Relaxed surfaces of KTlBr4 (Pnna)

Miller indices refer to the conventional cell with roughly a = 7.8 Å, b = 10.2 Å, c = 10.2 Å. A slab's termination, or an adsorbate's site, needn't be the most stable one. Unless it was free, the lattice is the bulk crystal's, which may come from another functional.

A (001) slab (16 Br, 4 K and 4 Tl atoms), relaxed in r2SCAN+rVV10:
24
Lattice="7.9277 0 0 0 10.1948 0 0 0 25.0874" pbc="T T F"
Br 6.721 3.02 7.914
Br 5.17 7.175 7.914
Br 3.84 0.471 9.086
Br 0.124 9.724 9.086
Tl 5.946 5.097 9.222
K 1.38 2.529 10.035
K 2.584 7.666 10.035
Tl 5.946 0 10.539
Br 3.86 4.599 10.716
Br 0.104 5.595 10.716
Br 6.75 1.957 12.054
Br 5.142 8.238 12.054
Br 2.786 1.957 13.034
Br 1.178 8.238 13.034
Br 7.824 4.599 14.372
Br 4.068 5.595 14.372
Tl 1.982 0 14.548
K 5.344 2.529 15.052
K 6.548 7.666 15.052
Tl 1.982 5.097 15.866
Br 7.804 0.471 16.001
Br 4.087 9.724 16.001
Br 2.758 3.02 17.173
Br 1.206 7.175 17.173

A (121) slab (48 Br, 12 K and 12 Tl atoms), relaxed in r2SCAN+rVV10 with the first 28 atoms held:
72
Lattice="13.0625 0 0 3.4398 16.209 0 0 0 29.1158" pbc="T T F"
Br 1.939 5.473 12.276
Br 11.352 3.375 12.557
Br 8.59 9.807 12.596
Br 4.941 7.709 12.876
Br 4.821 2.694 13.398
Br 12.036 12.534 13.41
Br 12.681 8.427 13.457
Br 6.661 15.222 13.607
Br 14.401 15.94 14.188
Tl 8.501 0.573 14.265
Tl 10.221 8.678 14.265
Br 5.505 11.853 14.252
K 8.772 12.74 14.273
K 15.303 12.74 14.273
K 6.359 5.34 14.843
K 12.89 5.34 14.843
Tl 3.19 1.298 14.851
Br 0.73 2.14 14.928
Br 9.626 6.227 14.864
Tl 4.91 9.402 14.851
Br 8.47 2.858 15.508
Br 3.095 5.546 15.706
Br 2.45 9.654 15.659
Br 10.31 15.386 15.718
Br 10.19 10.371 16.239
Br 6.541 8.273 16.52
Br 3.778 14.705 16.559
Br 13.192 12.608 16.839
Br 2.595 11.353 7.854
Br 13.282 4.839 8.724
Br 9.728 2.758 8.855
Br 4.302 3.484 9.358
Br 13.092 14.051 9.476
Br 11.335 10.291 9.683
Br 6.104 10.964 10.157
Tl 3.61 11.714 10.156
Tl 1.913 3.739 10.331
Br 10.283 6.899 10.334
K 13.506 7.874 10.339
K 7.123 7.886 10.452
Tl 9.705 4.398 10.839
K 11.193 0.411 10.877
K 4.684 0.497 10.915
Tl 11.491 12.587 10.86
Br 1.388 1.288 11.029
Br 9.032 13.522 10.958
Br 3.667 14.038 11.365
Br 7.232 4.764 11.625
Br 7.933 0.745 11.737
Br 15.218 10.345 11.858
Br 12.975 7.735 17.258
Br 3.758 1.126 17.379
Br 7.898 13.316 17.491
Br 11.464 4.042 17.751
Br 10.303 0.583 18.087
K 7.007 1.374 18.201
K 0.498 1.46 18.238
Br 6.099 4.558 18.158
Tl 3.64 5.493 18.256
Tl 5.426 13.682 18.276
K 8.008 10.195 18.664
K 14.688 10.207 18.777
Br 4.847 11.181 18.781
Tl 13.218 14.341 18.785
Tl 11.521 6.366 18.96
Br 9.027 7.116 18.958
Br 3.796 7.789 19.433
Br 2.039 4.029 19.639
Br 10.829 14.596 19.758
Br 5.403 15.322 20.261
Br 14.912 13.242 20.391
Br 12.536 6.727 21.262

A (120) slab (48 Br, 12 K and 12 Tl atoms), relaxed in r2SCAN+rVV10 with the first 34 atoms held:
72
Lattice="10.3818 0 0 0 18.8501 0 0 0 30.5792" pbc="T T F"
Br 0.427 3.189 12.068
K 7.786 4.68 12.383
Br 1.835 10.775 12.713
Br 7.026 1.468 12.788
Br 4.764 14.05 12.991
Br 5.618 7.109 13.301
Br 3.356 0.841 13.503
Br 8.547 10.384 13.579
K 2.595 16.479 13.909
Tl 1.827 2.822 14.218
Br 9.955 6.523 14.211
Tl 3.363 12.247 14.218
Br 9.955 17.97 14.224
K 2.595 8.014 14.526
Br 3.356 4.802 14.932
Br 8.547 14.109 14.856
Br 5.618 17.384 15.135
Br 4.764 10.443 15.445
Br 7.026 4.176 15.647
Br 1.835 13.718 15.723
K 7.786 0.963 16.053
Br 0.427 2.454 16.368
Tl 8.554 6.156 16.361
Br 0.427 9.858 16.355
Tl 7.018 15.581 16.361
K 7.786 11.348 16.67
Br 1.835 17.443 17
Br 7.026 8.136 17.076
Br 4.764 1.868 17.278
Br 5.618 13.777 17.588
Br 3.356 7.51 17.791
Br 8.547 17.053 17.867
K 2.595 4.297 18.197
Br 9.955 5.788 18.512
Br 10.211 15.133 8.12
Br 1.902 4.054 8.401
Br 4.823 7.288 8.816
Br 3.309 12.991 9.219
K 2.841 9.776 9.787
Tl 1.678 14.925 9.849
Br 9.947 18.806 9.927
Tl 3.335 5.518 9.979
K 2.531 1.313 10.287
Br 8.526 7.44 10.485
Br 3.231 16.926 10.511
Br 5.731 10.764 10.872
Br 4.705 3.738 11.284
Br 1.794 7.062 11.417
Br 6.933 16.418 11.406
K 7.805 13.276 11.789
Tl 8.565 18.308 12.046
Tl 7.074 8.862 12.067
Br 0.518 14.467 12.162
Br 9.864 13.36 18.417
Tl 3.308 0.116 18.513
Tl 1.817 9.52 18.533
K 2.577 14.552 18.79
Br 8.588 1.915 19.162
Br 3.449 11.41 19.173
Br 5.677 5.239 19.295
Br 4.651 17.064 19.707
Br 1.855 1.537 20.095
Br 7.151 10.901 20.068
K 7.85 7.665 20.292
Tl 7.046 3.46 20.6
Br 0.435 9.022 20.652
Tl 8.704 12.903 20.73
K 7.541 18.051 20.793
Br 7.073 14.836 21.36
Br 5.559 1.689 21.763
Br 8.479 4.923 22.178
Br 0.171 12.695 22.459

A (101) slab (32 Br, 8 K and 8 Tl atoms), relaxed in r2SCAN+rVV10:
48
Lattice="10.1948 0 0 0 13.0625 0 0 0 27.2544" pbc="T T F"
K 7.698 4.822 8.215
K 7.594 11.354 8.215
Br 0.467 3.273 8.266
Br 4.63 9.805 8.266
Br 7.203 1.52 8.569
Br 8.089 8.051 8.569
Br 4.556 4.435 9.053
Br 0.541 10.966 9.053
Br 3.19 0.336 9.719
Br 1.907 6.867 9.719
Tl 5.046 2.086 10.012
Tl 0.051 8.618 10.012
Tl 0.123 3.087 10.818
Tl 4.974 9.618 10.818
Br 8.403 4.796 11.329
Br 6.89 11.327 11.329
Br 9.782 0.676 11.647
Br 5.51 7.208 11.647
Br 2.205 3.679 12.252
Br 2.893 10.21 12.252
Br 5.66 2 12.533
Br 9.632 8.532 12.533
K 2.658 0.415 13.069
K 2.439 6.947 13.069
K 7.537 6.464 14.186
K 7.756 12.996 14.186
Br 4.535 4.879 14.721
Br 0.562 11.411 14.721
Br 7.99 3.201 15.003
Br 7.302 9.732 15.003
Br 0.413 6.203 15.608
Br 4.684 12.734 15.608
Br 1.792 2.084 15.925
Br 3.305 8.615 15.925
Tl 10.072 3.793 16.437
Tl 5.221 10.324 16.437
Tl 5.148 4.793 17.242
Tl 10.144 11.324 17.242
Br 8.288 0.012 17.535
Br 7.004 6.544 17.535
Br 5.638 2.445 18.201
Br 9.654 8.976 18.201
Br 2.991 5.36 18.686
Br 2.106 11.891 18.686
K 2.496 2.057 19.039
Br 9.728 3.606 18.988
K 2.601 8.589 19.039
Br 5.564 10.138 18.988

A (011) slab (32 Br, 8 K and 8 Tl atoms), relaxed in r2SCAN+rVV10:
48
Lattice="7.9277 0 0 0 14.5504 0 0 0 30.108" pbc="T T F"
K 2.582 14.233 8.308
Br 0.153 1.793 8.667
Br 7.86 8.929 8.717
Br 4.007 2.487 9.261
Br 3.979 9.996 9.253
Br 5.252 13.254 9.777
Br 3.066 6.049 9.956
Tl 2.072 8.43 10.078
Tl 6.04 1.155 10.206
Br 6.868 5.196 10.23
Br 1.06 12.453 10.395
K 1.537 3.5 11.411
K 6.486 10.461 11.373
Br 1.266 8.858 12.538
Br 6.909 1.527 12.586
Tl 6.004 5.672 12.591
Tl 1.97 12.91 12.817
Br 2.891 0.788 12.977
Br 5.19 8.055 13.229
Br 4.022 4.22 13.465
Br 4.09 11.572 13.461
Br 0.109 4.97 14.096
Br 7.788 12.231 14.128
K 2.589 6.9 14.985
K 5.339 14.265 15.123
Br 7.819 1.644 16.012
Br 0.139 8.933 15.98
Br 3.906 2.394 16.643
Br 3.837 9.593 16.647
Br 2.738 13.109 16.879
Br 5.037 5.826 17.131
Tl 5.958 8.254 17.291
Tl 1.924 0.942 17.517
Br 1.019 5.087 17.522
Br 6.661 12.306 17.57
K 6.391 3.114 18.697
K 1.442 10.703 18.735
Br 6.867 8.711 19.713
Br 1.059 1.418 19.878
Tl 1.887 5.459 19.902
Tl 5.856 12.735 20.03
Br 4.861 0.565 20.152
Br 2.676 7.91 20.331
Br 3.92 4.127 20.847
Br 3.949 11.169 20.855
Br 7.774 4.821 21.441
Br 0.067 12.236 21.391
K 5.346 6.931 21.8

A (112) slab (48 Br, 12 K and 12 Tl atoms), relaxed in r2SCAN+rVV10 with the first 30 atoms held:
72
Lattice="12.9144 0 0 -3.1813 16.2617 0 0 0 29.1557" pbc="T T F"
Br 2.847 13.342 12.144
K 6.012 14.354 12.293
Br 10.325 1.275 12.469
Br 5.77 2.347 12.691
K 6.902 5.53 12.868
Br 10.067 6.541 13.016
Br 9.219 14.228 13.385
Br 3.132 9.44 13.551
Br -0.414 11.293 13.844
Br 0.156 15.654 14.031
Br 1.919 2.718 14.212
Tl 2.807 5.163 14.17
Tl 1.217 13.293 14.17
K 11.627 3.815 14.29
Br 7.349 8.581 14.264
Br 0.699 6.486 14.891
K 9.336 11.252 14.865
Br 6.129 12.349 14.944
Tl 6.831 1.774 14.986
Tl 5.241 9.904 14.986
Br 4.711 15.674 15.125
Br 8.462 3.774 15.312
Br 4.916 5.627 15.604
Br 11.744 0.839 15.771
Br 10.895 8.525 16.139
K 1.146 9.537 16.288
Br 2.277 12.72 16.465
Br -2.277 13.791 16.686
K 2.036 0.713 16.863
Br 5.2 1.725 17.012
Br 8.412 10.566 7.709
Br 11.092 1.658 8.17
Br 10.374 7.386 8.725
K -1.443 10.503 9.073
Br 8.08 14.087 9.563
Br 4.436 16.177 9.872
Tl 9.434 1.854 10.073
Br 8.357 4.21 10.145
Br 6.662 7.516 10.112
Tl 7.61 9.955 10.081
Br -0.669 13.415 10.376
K 3.595 8.552 10.517
Br 1.327 0.929 10.799
Tl 11.531 6.541 10.858
Br 5.491 11.257 10.874
K 1.308 16.103 10.947
Br -0.15 4.307 11.037
Tl -2.841 14.826 11.001
Br 0.39 8.557 11.07
Br 3.714 5.561 11.75
Br 9.619 10.394 11.664
Br 4.334 9.506 17.406
Br 11.343 4.673 17.492
Br 7.658 6.51 18.086
Br 8.198 10.759 18.119
Tl 10.888 0.241 18.154
K 3.559 15.225 18.208
Br 2.557 3.81 18.282
Tl 9.431 8.526 18.298
Br 6.721 14.138 18.357
K 4.453 6.515 18.639
Br 8.717 1.652 18.779
Br 1.386 7.551 19.043
Br -0.309 10.857 19.011
Tl 0.438 5.112 19.075
Tl -1.386 13.213 19.083
Br 0.431 15.151 19.283
Br -0.032 0.979 19.593
K 9.491 4.564 20.083
Br 10.589 7.681 20.43
Br 9.87 13.409 20.986
Br -0.365 4.501 21.447

A (111) slab (32 Br, 8 K and 8 Tl atoms), relaxed in r2SCAN+rVV10 with the first 26 atoms held:
48
Lattice="12.9144 0 0 4.8666 12.1222 0 0 0 29.3449" pbc="T T F"
Br 5.77 6.203 11.921
Br 10.325 5.118 12.065
Tl 15.722 9.349 12.389
Br 13.613 10.836 12.634
K 9.193 2.055 12.947
K 11.627 8.116 12.947
Br 6.029 1.05 13.14
Br 14.833 7.054 13.234
Br 4.916 10.26 13.59
Br 8.462 8.414 13.925
Br 12.4 2.296 14.02
Br 3.337 3.855 14.159
Tl 6.831 6.418 14.276
Tl 4.398 1.672 15.069
Br 7.892 4.235 15.185
Br 11.744 5.794 15.325
Br 7.634 11.798 15.42
Br 11.18 9.953 15.755
Br 9.31 1.035 16.11
Br 5.2 7.039 16.205
K 14.95 6.035 16.398
K 17.383 12.096 16.398
Br 15.397 9.376 16.711
Tl 13.288 10.863 16.956
Br 13.818 2.972 17.28
Br 5.459 1.887 17.424
Br 10.999 4.236 7.851
Br 8.41 7.3 9.089
Tl 9.35 4.928 9.632
Br 16.52 8.999 9.958
Br 7.566 3.029 10.058
Br 11.228 0.948 10.432
Br 14.207 4.214 10.617
K 6.746 9.31 11.043
K 4.436 3.256 11.091
Br 2.508 0.49 11.452
Tl 13.262 2.016 11.571
Tl 10.882 6.074 17.774
Br 8.721 7.6 17.893
K 6.793 4.834 18.254
K 9.349 10.902 18.301
Br 9.936 3.876 18.728
Br 12.916 7.142 18.913
Br 3.663 5.06 19.287
Br 12.49 11.214 19.386
Tl 1.879 3.161 19.713
Br 2.82 0.79 20.256
Br 13.144 3.854 21.494

A (012) slab (48 Br, 12 K and 12 Tl atoms), relaxed in r2SCAN+rVV10 with the first 42 atoms held:
72
Lattice="7.9277 0 0 0 22.8804 0 0 0 31.7502" pbc="T T F"
Br 7.858 7.981 12.14
Br 5.092 16.575 12.271
K 5.375 10.178 12.406
K 1.411 21.619 12.406
Br 5.092 3.782 12.541
Br 7.858 12.376 12.671
Tl 5.946 1.358 12.878
Br 1.128 16.187 13.032
Br 4.034 13.214 13.098
Br 3.894 0.246 14.027
Br 6.799 20.152 14.092
Tl 1.982 12.101 14.247
Br 0.07 1.083 14.453
Br 2.835 9.677 14.584
K 2.553 3.281 14.719
K 6.516 14.721 14.719
Br 2.835 19.765 14.854
Br 0.07 5.478 14.984
Tl 1.982 17.341 15.191
Br 6.799 9.289 15.345
Br 3.894 6.316 15.411
Br 4.034 16.228 16.339
Br 1.128 13.255 16.405
Tl 5.946 5.203 16.56
Br 7.858 17.066 16.766
Br 5.092 2.779 16.896
K 1.411 7.823 17.032
K 5.375 19.263 17.032
Br 5.092 12.867 17.167
Br 7.858 21.461 17.297
Tl 5.946 10.443 17.504
Br 1.128 2.392 17.658
Br 4.034 22.298 17.724
Br 6.799 6.357 18.718
Br 3.894 9.33 18.652
Tl 1.982 21.186 18.872
Br 0.07 10.168 19.079
Br 2.835 18.762 19.209
K 6.516 0.925 19.344
K 2.553 12.366 19.344
Br 2.835 5.969 19.48
Br 0.07 14.563 19.61
Br 0.029 3.234 7.925
K 5.459 1.091 8.115
Br 4.114 4.082 8.31
Br 1.265 6.909 8.499
Tl 2.039 3.163 9.632
Br 2.887 0.725 10.024
K 6.545 5.616 10.101
Br 2.766 10.687 10.282
Br 0.121 19.288 10.367
Tl 1.999 8.261 10.589
Br 6.997 0.337 10.717
Br 4.061 20.359 10.761
Br 4.101 7.133 11.664
Br 1.143 4.258 11.772
Tl 5.972 18.962 11.89
Tl 1.955 3.582 19.86
Br 6.785 18.286 19.978
Br 3.826 15.411 20.086
Br 3.866 2.185 20.989
Br 0.931 22.207 21.033
Tl 5.929 14.283 21.161
Br 7.807 3.257 21.383
Br 5.161 11.857 21.468
K 1.383 16.928 21.649
Br 5.041 21.819 21.726
Tl 5.888 19.381 22.119
Br 6.662 15.635 23.251
Br 3.814 18.462 23.44
K 2.469 21.453 23.636
Br 7.899 19.31 23.826

A (110) slab (32 Br, 8 K and 8 Tl atoms), relaxed in r2SCAN+rVV10 with the first 16 atoms held:
48
Lattice="10.3818 0 0 0 12.9144 0 0 0 28.7642" pbc="T T F"
Br 4.764 4.168 12.259
Tl 3.363 2.059 12.818
Tl 8.554 8.516 12.818
Br 4.764 12.865 13.376
K 2.595 6.154 13.932
Br 8.547 3.604 14.038
Br 0.427 12.01 14.041
Br 7.026 10.147 14.149
Br 3.356 9.319 14.615
Br 1.835 2.948 14.726
Br 9.955 7.456 14.724
K 7.786 0.398 14.833
Br 5.618 6.601 15.388
Tl 7.018 4.493 15.947
Tl 1.827 10.95 15.947
Br 5.618 2.384 16.505
Br 8.501 11.689 7.741
Br 0.195 6.96 7.871
Br 3.589 4.557 8.372
K 7.886 8.596 8.675
Br 5.609 1.681 9.197
Tl 1.887 5.991 9.605
Tl 7.063 12.541 9.729
Br 5.695 10.408 10.358
Br 1.937 1.2 10.842
K 7.747 3.65 10.885
Br 3.223 7.775 10.999
Br 9.945 9.684 10.953
Br 7.077 6.873 11.42
Br 0.457 4.93 11.518
Br 8.641 0.538 11.6
K 2.607 10.955 11.681
K 7.775 8.511 17.083
Br 9.925 1.622 17.246
Br 1.74 6.013 17.165
Br 3.305 12.593 17.344
Br 0.437 9.782 17.812
Br 7.158 11.691 17.765
K 2.635 2.901 17.879
Br 8.444 5.352 17.922
Br 4.687 9.058 18.407
Tl 3.319 6.926 19.036
Tl 8.495 0.561 19.159
Br 4.773 4.871 19.567
K 2.496 10.87 20.089
Br 6.793 1.995 20.392
Br 10.187 12.506 20.893
Br 1.881 7.777 21.023
